Relaxed structures from a DFT study of interstitial H in amorphous InGaZnO4 of low density (4.75 g/cm³)

They can include metastable forms and reference structures, such as a clean host or a free molecule. Learned potentials proposed many of the starting structures, and made any amorphous part.

A periodic cell (24 Ga, 1 H, 24 In, 96 O and 24 Zn atoms, charge +1), relaxed in r2SCAN:
169
Lattice="13.6523 0 0 0 13.6523 0 0 0 13.6523" pbc="T T T"
Zn 7.842 5.096 0.178
In 10.997 9.584 0.205
O 6.141 0.554 0.336
In 12.685 12.826 0.257
O 9.719 5.064 0.614
O 1.755 6.489 0.63
O 11.447 7.661 0.623
O 8.83 9.624 0.734
O 12.588 10.767 0.684
In 2.003 1.817 0.775
O 7.532 7.004 1.056
Zn 9.444 13.493 1.096
O 6.661 3.94 1.153
Ga 0.585 5.175 1.199
In 5.344 7.705 1.192
Ga 7.464 10.792 1.316
O 4.079 2.065 1.45
O 1.738 3.759 1.455
O 3.533 8.775 1.467
O 11.296 0.006 1.581
Zn 4.91 0.21 1.78
Ga 2.034 7.771 1.913
O 0.443 8.632 1.932
O 3.688 12.457 2.108
O 8.319 12.108 2.17
O 6.122 9.911 2.252
Ga 13.597 10.417 2.296
Ga 9.85 4.95 2.418
O 13.586 12.361 2.451
O 8.943 1.064 2.569
In 12.31 7.633 2.581
In 4.012 10.464 2.566
O 13.39 5.818 2.705
Zn 8.383 7.174 2.747
O 1.641 1.309 2.829
Zn 10.698 1.722 2.798
Ga 6.471 4.345 2.902
O 10.404 6.654 3.05
In 1.867 12.921 3.042
In 3.291 3.264 3.082
O 10.722 3.589 3.14
O 1.802 10.683 3.053
O 6.132 0.376 3.279
O 4.715 4.845 3.326
O 8.09 5.231 3.321
O 5.556 7.436 3.252
Ga 7.863 13.465 3.332
O 12.212 9.708 3.392
Zn 12.047 13.078 3.365
O 2.423 6.775 3.469
Zn 6.693 8.986 3.856
O 12.18 1.315 4.022
Ga 4.169 6.52 4.051
In 0.37 2.332 4.212
O 6.817 3.188 4.328
O 1.859 3.807 4.399
O 8.41 8.12 4.367
Ga 5.837 1.65 4.511
In 0.817 5.625 4.517
O 4.029 1.994 4.668
O 3.846 10.066 4.692
Ga 2.113 10.656 4.899
Zn 11.174 3.882 4.969
In 10.266 7.111 5.124
O 2.053 12.518 5.13
O 8.086 12.955 5.077
O 13.083 4.083 5.162
O 12.334 7.461 5.18
Zn 12.725 9.496 5.201
O 11.376 12.597 5.162
In 7.92 4.617 5.51
O 6.351 9.442 5.689
O 9.924 5.139 5.807
O 4.071 7.187 5.773
Ga 9.668 12.343 5.752
O 0.955 9.719 5.858
O 0.306 1.179 6.041
Ga 4.6 8.982 6.012
O 5.835 0.963 6.228
In 11.868 0.744 6.253
Zn 7.618 7.913 6.255
Ga 4.117 1.748 6.528
O 1.008 6.231 6.471
O 11.309 2.712 6.573
O 6.964 6.112 6.593
Ga 1.449 13.471 6.6
O 9.28 10.82 6.668
Zn 13.255 3.341 6.898
O 9.557 7.998 6.852
O 9.65 0.133 7.023
In 7.508 0.171 7.085
Zn 7.411 10.332 7.143
O 8.156 3.333 7.152
In 13.07 7.373 7.223
O 12.346 9.534 7.175
O 4.892 3.203 7.341
O 2.77 0.887 7.393
In 2.612 7.268 7.444
Zn 9.989 3.55 7.717
O 3.862 9.036 7.696
O 0.613 12.304 7.737
In 0.659 10.219 7.93
O 6.878 12.025 7.89
Ga 6.594 3.036 8.074
In 10.695 10.352 8.063
O 6.991 8.655 8.178
O 0.963 8.227 8.364
O 12.215 0.751 8.512
O 0.459 3.147 8.514
O 11.591 6.48 8.454
Ga 9.948 7.332 8.465
In 6.739 6.478 8.632
Zn 4.132 4.338 8.703
Zn 10.392 0.093 8.772
O 7.083 1.422 8.807
O 2.876 5.716 8.753
Zn 1.837 1.702 8.944
Zn 5.21 8.974 9.135
Zn 1.336 4.743 9.249
O 11.052 3.704 9.302
O 6.167 4.44 9.277
O 11.123 11.933 9.323
O 8.741 6.268 9.361
O 10.213 8.878 9.446
Zn 12.524 2.402 9.576
O 2.983 3.077 9.714
In 13.132 12.763 9.666
Ga 11.688 5.303 9.917
O 0.262 10.811 9.935
In 6.733 11.806 9.881
O 5.432 7.225 10.037
O 1.014 0.428 10.19
O 9.627 0.499 10.417
O 13.451 5.285 10.398
O 5.307 10.432 10.416
H 13.47 10.203 10.534
O 8.514 11.079 10.656
In 7.836 1.325 10.754
Ga 9.459 9.558 10.953
Zn 6.355 4.17 11.181
Ga 8.972 6.282 11.19
O 6.557 13.363 11.203
O 13.33 2.608 11.422
O 10.719 5.832 11.439
In 10.235 12.412 11.444
Ga 3.121 3.195 11.507
Ga 0.724 1.121 11.843
O 12.251 13.007 11.824
Ga 0.136 4.329 11.944
Zn 5.646 6.924 11.85
O 8.89 8.045 11.886
O 1.98 4.578 12.026
O 7.428 5.678 11.984
O 10.708 10.375 12.013
O 7.277 2.727 12.077
O 4.723 3.707 12.194
Zn 5.757 10.204 12.178
O 2.45 1.751 12.382
Ga 7.04 13.03 12.949
O 6.215 8.568 13.003
O 8.886 13.116 12.992
Zn 3.049 5.662 13.168
Zn 11.274 5.911 13.381
O 4.746 6.339 13.41
O 12.992 4.916 13.49
Ga 7.992 8.274 13.467
O 6.48 11.367 13.496
O 0.574 0.504 13.587
In 5.719 2.528 13.62

A periodic cell (24 Ga, 1 H, 24 In, 96 O and 24 Zn atoms, charge +1), relaxed in HSE06:
169
Lattice="13.6523 0 0 0 13.6523 0 0 0 13.6523" pbc="T T T"
Zn 7.847 5.101 0.183
In 11.001 9.59 0.2
O 6.107 0.552 0.314
In 12.69 12.829 0.253
O 9.722 5.073 0.622
O 1.732 6.493 0.633
O 11.451 7.679 0.621
O 8.826 9.634 0.731
O 12.575 10.78 0.69
In 1.993 1.819 0.795
O 7.523 7.017 1.041
Zn 9.45 13.489 1.105
O 6.66 3.933 1.151
Ga 0.578 5.172 1.21
In 5.33 7.705 1.173
Ga 7.459 10.8 1.317
O 4.067 2.071 1.457
O 1.71 3.746 1.474
O 3.531 8.78 1.468
O 11.31 0.009 1.569
Zn 4.909 0.214 1.793
Ga 2.03 7.774 1.909
O 0.444 8.638 1.925
O 3.689 12.447 2.123
O 8.311 12.111 2.172
O 6.116 9.934 2.258
Ga 13.593 10.416 2.292
Ga 9.863 4.953 2.422
O 13.593 12.348 2.462
O 8.967 1.048 2.591
In 12.312 7.641 2.57
In 4.008 10.46 2.573
O 13.4 5.84 2.716
Zn 8.387 7.16 2.733
O 1.636 1.282 2.83
Zn 10.721 1.734 2.772
Ga 6.483 4.338 2.9
O 10.412 6.659 3.045
In 1.869 12.905 3.041
In 3.308 3.265 3.083
O 10.749 3.596 3.123
O 1.803 10.678 3.058
O 5.545 7.439 3.22
O 6.153 0.401 3.274
O 4.727 4.839 3.325
O 8.098 5.221 3.309
Ga 7.874 13.461 3.343
O 2.431 6.759 3.446
O 12.219 9.692 3.385
Zn 12.057 13.088 3.365
Zn 6.684 8.988 3.851
O 12.197 1.319 4.018
Ga 4.173 6.52 4.033
In 0.387 2.312 4.212
O 6.826 3.199 4.337
O 1.869 3.787 4.382
O 8.396 8.108 4.353
Ga 5.853 1.657 4.518
In 0.841 5.599 4.505
O 4.051 2.006 4.674
O 3.841 10.068 4.693
Ga 2.113 10.661 4.899
Zn 11.202 3.881 4.957
In 10.247 7.111 5.114
O 2.056 12.52 5.126
O 8.086 12.945 5.086
O 13.113 4.061 5.161
O 12.29 7.487 5.211
Zn 12.719 9.496 5.205
O 11.361 12.624 5.176
In 7.927 4.616 5.516
O 4.063 7.19 5.75
O 6.341 9.432 5.688
O 9.924 5.134 5.756
Ga 9.662 12.353 5.778
O 0.941 9.754 5.862
O 0.311 1.163 6.039
Ga 4.592 8.978 6.008
In 11.879 0.745 6.249
O 5.845 0.952 6.223
Zn 7.596 7.894 6.246
O 0.997 6.276 6.425
Ga 4.13 1.736 6.528
O 11.319 2.7 6.564
O 6.956 6.09 6.598
Ga 1.46 13.46 6.604
O 9.291 10.83 6.699
O 9.528 7.964 6.842
Zn 13.269 3.31 6.897
In 7.487 0.143 7.101
O 9.617 0.128 7.051
Zn 7.41 10.325 7.144
O 8.162 3.355 7.163
In 13.062 7.385 7.215
O 12.343 9.552 7.194
O 2.777 0.883 7.388
O 4.901 3.179 7.353
In 2.601 7.261 7.425
Zn 10.001 3.525 7.716
O 3.848 9.014 7.685
O 0.638 12.299 7.752
In 0.653 10.218 7.933
O 6.861 12.011 7.91
Ga 6.604 3.039 8.079
In 10.709 10.375 8.085
O 6.97 8.646 8.17
O 0.958 8.228 8.34
O 12.224 0.746 8.508
O 0.471 3.138 8.519
O 11.593 6.503 8.463
Ga 9.947 7.347 8.46
In 6.745 6.48 8.629
Zn 4.136 4.325 8.706
O 2.864 5.696 8.701
Zn 10.405 0.094 8.782
O 7.095 1.425 8.801
Zn 1.857 1.695 8.956
Zn 5.19 8.961 9.138
O 11.066 3.716 9.297
O 6.173 4.439 9.276
Zn 1.343 4.733 9.273
O 11.145 11.941 9.336
O 8.736 6.294 9.363
O 10.198 8.895 9.434
Zn 12.534 2.407 9.584
O 2.989 3.078 9.737
In 13.145 12.764 9.672
Ga 11.687 5.317 9.917
O 0.272 10.814 9.938
In 6.727 11.778 9.894
O 5.428 7.206 10.023
O 1.012 0.429 10.208
O 9.624 0.494 10.425
O 13.444 5.277 10.408
O 5.298 10.424 10.427
H 13.481 10.215 10.542
O 8.521 11.083 10.639
In 7.832 1.303 10.742
Ga 9.455 9.564 10.95
Zn 6.37 4.152 11.179
Ga 8.966 6.297 11.187
O 6.567 13.344 11.195
O 13.333 2.605 11.44
O 10.71 5.845 11.432
Ga 3.127 3.196 11.527
In 10.232 12.418 11.453
Zn 5.666 6.939 11.842
O 12.241 12.995 11.836
Ga 0.732 1.125 11.857
O 8.87 8.057 11.88
Ga 0.132 4.327 11.952
O 1.977 4.583 12.012
O 7.432 5.674 11.98
O 10.688 10.378 12.023
O 7.279 2.696 12.064
O 4.737 3.685 12.196
Zn 5.697 10.221 12.209
O 2.441 1.768 12.407
Ga 7.036 13.036 12.948
O 6.205 8.582 13.007
O 8.88 13.114 12.999
Zn 3.012 5.722 13.13
Zn 11.273 5.917 13.377
O 4.715 6.373 13.383
O 12.993 4.917 13.495
Ga 7.982 8.294 13.465
O 6.479 11.376 13.498
O 0.582 0.496 13.592
In 5.726 2.524 13.619

A periodic cell (24 Ga, 24 In, 96 O and 24 Zn atoms), relaxed in r2SCAN:
168
Lattice="13.6523 0 0 0 13.6523 0 0 0 13.6523" pbc="T T T"
Zn 7.867 5.09 0.167
In 11.001 9.587 0.179
O 6.151 0.538 0.272
In 12.778 12.804 0.309
O 9.748 5.054 0.603
O 1.74 6.514 0.615
O 11.493 7.677 0.637
O 12.663 10.732 0.623
In 2.063 1.846 0.782
O 8.844 9.58 0.81
O 6.693 3.923 1.146
O 7.542 6.966 1.065
Zn 9.443 13.476 1.113
Ga 0.604 5.173 1.191
In 5.369 7.719 1.177
Ga 7.47 10.775 1.295
O 4.13 2.056 1.465
O 1.8 3.787 1.461
O 3.543 8.757 1.487
O 11.313 13.624 1.565
Zn 4.979 0.181 1.754
Ga 2.052 7.751 1.931
O 0.46 8.599 2.046
O 3.722 12.46 2.09
O 8.356 12.075 2.16
O 6.126 9.914 2.256
Ga 13.605 10.396 2.279
Ga 9.863 4.927 2.406
O 13.598 12.355 2.437
O 8.979 1.012 2.627
In 12.301 7.613 2.629
In 4.027 10.463 2.557
O 13.4 5.784 2.701
Zn 8.393 7.16 2.741
O 1.672 1.317 2.833
Zn 10.732 1.689 2.794
Ga 6.498 4.326 2.893
O 10.394 6.621 3.049
O 1.82 10.704 3.013
In 1.896 12.926 3.004
In 3.328 3.263 3.099
O 10.752 3.561 3.108
O 5.579 7.43 3.24
O 6.186 0.301 3.284
O 4.754 4.833 3.346
O 8.11 5.206 3.33
O 12.135 9.757 3.299
Zn 12.052 13.042 3.376
Ga 7.92 13.383 3.378
O 2.454 6.716 3.454
Zn 6.707 8.991 3.851
O 12.208 1.282 4.027
Ga 4.202 6.519 4.052
In 0.401 2.298 4.243
O 6.857 3.15 4.301
O 1.893 3.776 4.429
O 8.404 8.095 4.362
Ga 5.896 1.604 4.487
In 0.841 5.597 4.503
O 4.096 1.983 4.661
O 3.82 10.051 4.691
Zn 11.206 3.831 4.937
Ga 2.093 10.666 4.871
In 10.242 7.068 5.136
O 12.301 7.456 5.055
Zn 12.528 9.57 5.133
O 2.114 12.54 5.087
O 8.155 12.859 5.116
O 13.11 4.059 5.171
O 11.424 12.544 5.181
In 7.913 4.597 5.51
O 6.378 9.46 5.684
O 9.947 5.064 5.804
O 4.08 7.207 5.759
O 0.785 9.864 5.751
Ga 9.733 12.253 5.831
Ga 4.627 9.003 6.018
O 0.324 1.131 6.064
O 5.912 0.961 6.224
Zn 7.542 7.855 6.223
In 11.87 0.706 6.267
O 0.986 6.289 6.433
Ga 4.208 1.781 6.52
O 11.345 2.675 6.565
O 6.913 6.055 6.601
Ga 1.571 13.491 6.573
O 9.438 7.853 6.846
O 9.448 10.757 6.796
Zn 13.255 3.323 6.916
O 9.72 0.124 7.033
O 12.166 9.447 7.043
In 7.567 0.141 7.097
O 8.191 3.327 7.144
In 13.037 7.434 7.141
Zn 7.578 10.256 7.175
O 2.84 0.954 7.371
O 4.967 3.209 7.37
In 2.594 7.317 7.428
Zn 10.033 3.643 7.638
O 3.866 9.038 7.683
In 0.457 10.283 7.819
O 0.926 12.332 7.819
O 6.948 11.976 7.853
Ga 6.665 3.034 8.114
O 6.947 8.64 8.162
O 0.935 8.336 8.274
In 10.879 10.529 8.351
O 0.454 3.094 8.53
O 11.599 6.584 8.465
Ga 9.948 7.445 8.501
O 12.177 0.641 8.552
Zn 4.19 4.39 8.696
O 2.868 5.715 8.676
In 6.776 6.507 8.655
O 7.199 1.418 8.829
Zn 10.275 0.133 8.869
Zn 1.904 1.733 8.933
O 11.121 3.769 9.205
Zn 1.364 4.711 9.231
Zn 5.183 9.015 9.168
O 6.212 4.452 9.291
O 12.739 10.944 9.288
O 8.771 6.329 9.403
O 10.136 8.961 9.516
Zn 12.464 2.383 9.588
O 9.974 11.965 9.593
In 13.331 12.848 9.609
O 3 3.143 9.708
In 6.706 11.737 9.827
Ga 11.727 5.356 9.879
O 5.422 7.229 10.038
O 1.148 0.464 10.231
O 13.489 5.284 10.37
O 5.117 10.516 10.381
O 9.938 0.913 10.575
In 7.981 1.349 10.793
Ga 9.371 9.65 11.023
O 7.782 10.458 11.052
O 6.744 13.338 11.128
Zn 6.395 4.192 11.194
Ga 9.044 6.316 11.222
O 13.317 2.604 11.418
O 10.777 5.783 11.437
Ga 3.133 3.219 11.508
In 10.407 12.666 11.544
O 12.467 13.094 11.812
Ga 0.695 1.122 11.88
Ga 0.14 4.332 11.924
Zn 5.672 6.939 11.852
O 1.986 4.594 12.028
O 7.471 5.707 11.982
O 9.121 8.018 12.027
Zn 6.019 10.146 12.018
O 7.303 2.743 12.083
O 10.527 10.582 12.111
O 4.745 3.704 12.185
O 2.441 1.786 12.382
Ga 7.061 12.987 12.905
O 6.276 8.538 13.01
O 8.912 13.214 12.971
Zn 3.049 5.691 13.166
Zn 11.303 5.934 13.382
O 4.753 6.342 13.405
O 13.013 4.903 13.484
Ga 8.046 8.24 13.486
O 6.473 11.371 13.514
O 0.622 0.527 13.64
In 5.748 2.521 13.601

A periodic cell (24 Ga, 24 In, 96 O and 24 Zn atoms), relaxed in HSE06:
168
Lattice="13.6523 0 0 0 13.6523 0 0 0 13.6523" pbc="T T T"
Zn 7.873 5.091 0.172
In 11.002 9.591 0.16
O 6.119 0.539 0.261
In 12.782 12.807 0.305
O 9.752 5.057 0.613
O 1.722 6.513 0.62
O 11.49 7.694 0.633
O 12.643 10.743 0.624
In 2.051 1.844 0.8
O 8.842 9.583 0.813
O 6.693 3.915 1.147
O 7.535 6.972 1.056
Zn 9.451 13.471 1.123
Ga 0.597 5.169 1.202
In 5.355 7.725 1.158
Ga 7.47 10.779 1.299
O 4.114 2.063 1.473
O 1.764 3.768 1.482
O 3.538 8.763 1.489
O 11.327 13.629 1.553
Zn 4.974 0.186 1.771
Ga 2.046 7.755 1.927
O 0.457 8.604 2.029
O 3.721 12.451 2.105
O 8.35 12.079 2.163
O 6.121 9.937 2.263
Ga 13.598 10.393 2.27
Ga 9.875 4.929 2.413
O 13.603 12.343 2.435
O 9.004 0.996 2.65
In 12.3 7.623 2.621
In 4.023 10.46 2.561
O 13.407 5.806 2.711
Zn 8.397 7.147 2.733
O 1.662 1.288 2.834
Zn 10.752 1.702 2.774
Ga 6.509 4.323 2.893
O 10.402 6.626 3.047
O 1.818 10.697 3.018
In 1.895 12.908 3.001
In 3.344 3.266 3.099
O 10.77 3.568 3.104
O 5.566 7.437 3.208
O 6.207 0.326 3.282
O 4.764 4.831 3.342
O 8.119 5.197 3.322
O 12.149 9.743 3.302
O 2.458 6.706 3.435
Zn 12.062 13.051 3.372
Ga 7.931 13.379 3.39
Zn 6.698 8.994 3.849
O 12.224 1.285 4.022
Ga 4.204 6.522 4.033
In 0.416 2.28 4.24
O 6.863 3.165 4.313
O 1.9 3.76 4.411
O 8.392 8.084 4.353
Ga 5.911 1.615 4.493
In 0.859 5.575 4.493
O 4.116 1.997 4.665
O 3.818 10.056 4.689
Zn 11.233 3.839 4.934
Ga 2.095 10.671 4.871
In 10.228 7.072 5.128
O 12.267 7.473 5.079
Zn 12.547 9.561 5.141
O 2.11 12.542 5.081
O 8.157 12.849 5.125
O 13.14 4.035 5.169
O 11.409 12.572 5.19
In 7.924 4.599 5.517
O 4.074 7.21 5.735
O 6.37 9.451 5.685
O 9.948 5.065 5.768
O 0.792 9.884 5.766
Ga 9.73 12.261 5.857
Ga 4.621 9 6.012
O 0.326 1.119 6.062
O 5.92 0.954 6.219
Zn 7.532 7.848 6.221
In 11.874 0.706 6.259
O 0.976 6.327 6.39
Ga 4.217 1.768 6.518
O 11.357 2.666 6.561
O 6.919 6.043 6.606
Ga 1.575 13.481 6.576
O 9.431 7.84 6.841
O 9.459 10.775 6.836
Zn 13.275 3.283 6.912
O 9.695 0.132 7.048
In 7.553 0.123 7.106
In 13.032 7.442 7.138
O 12.181 9.458 7.062
O 8.195 3.348 7.157
Zn 7.58 10.258 7.194
O 2.845 0.947 7.365
O 4.971 3.189 7.377
In 2.585 7.306 7.408
Zn 10.042 3.617 7.642
O 3.852 9.017 7.669
In 0.473 10.275 7.831
O 0.946 12.321 7.825
O 6.934 11.976 7.878
Ga 6.669 3.037 8.115
O 6.932 8.631 8.154
O 0.938 8.326 8.259
In 10.908 10.524 8.374
O 0.471 3.083 8.535
O 11.601 6.6 8.471
Ga 9.947 7.458 8.497
O 12.191 0.632 8.553
O 2.856 5.694 8.63
In 6.782 6.508 8.65
Zn 4.188 4.375 8.695
O 7.198 1.419 8.82
Zn 10.293 0.124 8.873
Zn 1.926 1.722 8.948
O 11.136 3.777 9.205
Zn 1.367 4.704 9.25
Zn 5.159 8.996 9.166
O 6.214 4.45 9.289
O 12.777 10.941 9.297
O 8.766 6.35 9.401
O 10.125 8.971 9.515
Zn 12.481 2.39 9.594
O 10.045 11.964 9.608
In 13.341 12.843 9.609
O 3.011 3.137 9.73
In 6.622 11.748 9.834
Ga 11.724 5.368 9.88
O 5.425 7.211 10.026
O 1.149 0.452 10.247
O 13.481 5.274 10.38
O 5.079 10.502 10.39
O 9.907 0.899 10.574
In 7.964 1.337 10.78
Ga 9.343 9.667 11.011
O 7.753 10.467 10.999
O 6.728 13.336 11.13
Zn 6.404 4.178 11.192
Ga 9.035 6.332 11.216
O 13.328 2.597 11.432
O 10.766 5.8 11.429
Ga 3.14 3.221 11.528
In 10.402 12.675 11.554
Zn 5.693 6.955 11.845
O 12.449 13.083 11.832
Ga 0.711 1.121 11.89
Ga 0.139 4.327 11.932
O 1.984 4.6 12.012
O 7.475 5.7 11.979
O 9.091 8.033 12.014
Zn 6.016 10.158 12.023
O 7.297 2.718 12.072
O 10.485 10.587 12.12
O 4.756 3.688 12.192
O 2.436 1.802 12.407
Ga 7.058 13.001 12.909
O 6.277 8.548 13.014
O 8.906 13.22 12.977
Zn 3.014 5.754 13.122
Zn 11.301 5.938 13.378
O 4.721 6.382 13.378
O 13.015 4.904 13.487
Ga 8.044 8.25 13.492
O 6.491 11.379 13.51
O 0.636 0.512 13.641
In 5.753 2.519 13.604

A periodic cell (24 Ga, 1 H, 24 In, 96 O and 24 Zn atoms, charge +1), relaxed in r2SCAN:
169
Lattice="13.6523 0 0 0 13.6523 0 0 0 13.6523" pbc="T T T"
O 6.104 0.535 0.219
Zn 7.851 5.087 0.182
In 11.005 9.597 0.238
In 12.794 12.816 0.31
O 9.734 5.068 0.602
O 1.727 6.52 0.626
O 11.501 7.678 0.648
O 12.671 10.745 0.617
In 2.059 1.852 0.791
O 8.842 9.571 0.811
O 7.51 6.959 1.086
O 6.679 3.919 1.152
Ga 0.596 5.173 1.203
In 5.351 7.732 1.175
Zn 9.476 13.45 1.155
Ga 7.476 10.769 1.306
O 4.124 2.06 1.471
O 1.8 3.792 1.468
O 3.524 8.767 1.482
O 11.34 13.647 1.569
Zn 4.965 0.183 1.738
Ga 2.04 7.756 1.942
O 0.451 8.604 2.07
O 3.713 12.462 2.086
O 6.111 9.915 2.238
O 8.351 12.068 2.182
Ga 13.598 10.403 2.282
Ga 9.857 4.927 2.404
O 13.598 12.365 2.435
O 8.993 1.004 2.642
In 12.298 7.605 2.638
In 4.005 10.466 2.561
O 13.392 5.777 2.713
O 1.658 1.324 2.837
Zn 10.743 1.7 2.792
Zn 8.381 7.151 2.756
Ga 6.484 4.328 2.898
O 1.806 10.714 3.012
In 1.894 12.936 3.013
In 3.314 3.277 3.104
O 10.751 3.567 3.108
O 10.379 6.621 3.053
O 5.549 7.442 3.243
O 6.176 0.318 3.259
O 8.1 5.201 3.333
O 12.1 9.768 3.272
O 4.744 4.84 3.355
Zn 12.063 13.053 3.381
Ga 7.905 13.395 3.377
O 2.44 6.721 3.465
Zn 6.696 8.982 3.83
O 12.209 1.287 4.041
Ga 4.185 6.522 4.063
In 0.401 2.301 4.265
O 6.841 3.147 4.301
O 1.886 3.782 4.446
O 8.391 8.102 4.37
Ga 5.871 1.608 4.474
In 0.832 5.602 4.516
O 4.073 1.984 4.657
O 3.778 10.054 4.691
Zn 11.203 3.831 4.937
Ga 2.053 10.672 4.871
O 12.293 7.461 5.043
In 10.237 7.058 5.137
Zn 12.478 9.576 5.11
O 2.091 12.543 5.1
O 8.126 12.872 5.117
O 13.102 4.065 5.189
O 11.406 12.55 5.18
In 7.906 4.589 5.505
O 6.337 9.466 5.652
O 0.718 9.9 5.738
O 9.94 5.058 5.812
O 4.054 7.214 5.774
Ga 9.711 12.271 5.812
Ga 4.59 9.007 5.999
O 0.313 1.122 6.086
O 5.884 0.96 6.211
Zn 7.549 7.855 6.217
In 11.862 0.708 6.264
O 0.98 6.308 6.446
Ga 4.188 1.786 6.515
O 11.33 2.67 6.566
O 6.916 6.056 6.598
Ga 1.561 13.484 6.594
O 9.383 10.769 6.765
Zn 13.235 3.33 6.931
O 9.451 7.854 6.852
O 12.104 9.443 7.026
In 7.53 0.149 7.083
O 9.695 0.102 7.057
O 8.179 3.327 7.144
In 13.022 7.444 7.13
Zn 7.482 10.301 7.057
O 2.832 0.952 7.38
O 4.953 3.21 7.371
In 2.57 7.347 7.447
Zn 10.024 3.65 7.631
O 3.869 9.069 7.69
In 0.349 10.319 7.796
O 6.918 11.981 7.867
O 0.937 12.328 7.866
Ga 6.652 3.041 8.111
O 6.988 8.645 8.113
O 0.903 8.392 8.262
In 10.764 10.505 8.309
O 11.609 6.544 8.446
O 0.448 3.098 8.537
Ga 9.964 7.404 8.494
O 12.146 0.642 8.567
In 6.801 6.489 8.649
Zn 4.172 4.406 8.674
O 2.865 5.747 8.694
O 7.202 1.428 8.828
Zn 10.255 0.158 8.875
Zn 1.906 1.751 8.927
Zn 5.269 8.985 9.058
O 11.107 3.75 9.207
Zn 1.365 4.72 9.236
O 12.566 11.05 9.212
O 6.2 4.46 9.29
O 8.78 6.315 9.418
O 10.195 8.912 9.525
Zn 12.466 2.39 9.597
O 9.682 11.934 9.617
In 13.324 12.882 9.626
O 2.99 3.167 9.708
In 7.47 11.732 9.781
Ga 11.735 5.332 9.873
O 5.478 7.282 10.033
O 1.175 0.462 10.235
H 4.51 11.133 10.237
O 5.29 10.572 10.302
O 13.493 5.284 10.372
O 9.937 0.874 10.594
In 7.983 1.376 10.782
O 7.791 10.13 10.977
Ga 9.465 9.48 11.089
O 6.918 13.23 11.094
Zn 6.379 4.191 11.191
Ga 9.054 6.237 11.24
O 13.334 2.607 11.418
O 10.791 5.729 11.439
Ga 3.134 3.251 11.508
In 10.407 12.641 11.569
Zn 5.679 6.95 11.847
O 12.45 13.041 11.796
Ga 0.752 1.157 11.873
Ga 0.136 4.344 11.933
O 1.979 4.609 12.037
O 7.46 5.688 11.988
Zn 6.136 10.18 12.026
O 7.28 2.732 12.079
O 9.192 7.911 12.111
O 10.522 10.552 12.124
O 4.743 3.733 12.189
O 2.478 1.804 12.392
Ga 7.103 13.019 12.916
O 6.288 8.546 13.001
O 8.954 13.175 13.019
Zn 3.035 5.718 13.168
Zn 11.301 5.94 13.388
O 4.74 6.37 13.389
O 13.007 4.903 13.494
Ga 8.048 8.21 13.508
O 6.526 11.384 13.493
O 0.64 0.523 13.614
In 5.719 2.535 13.607
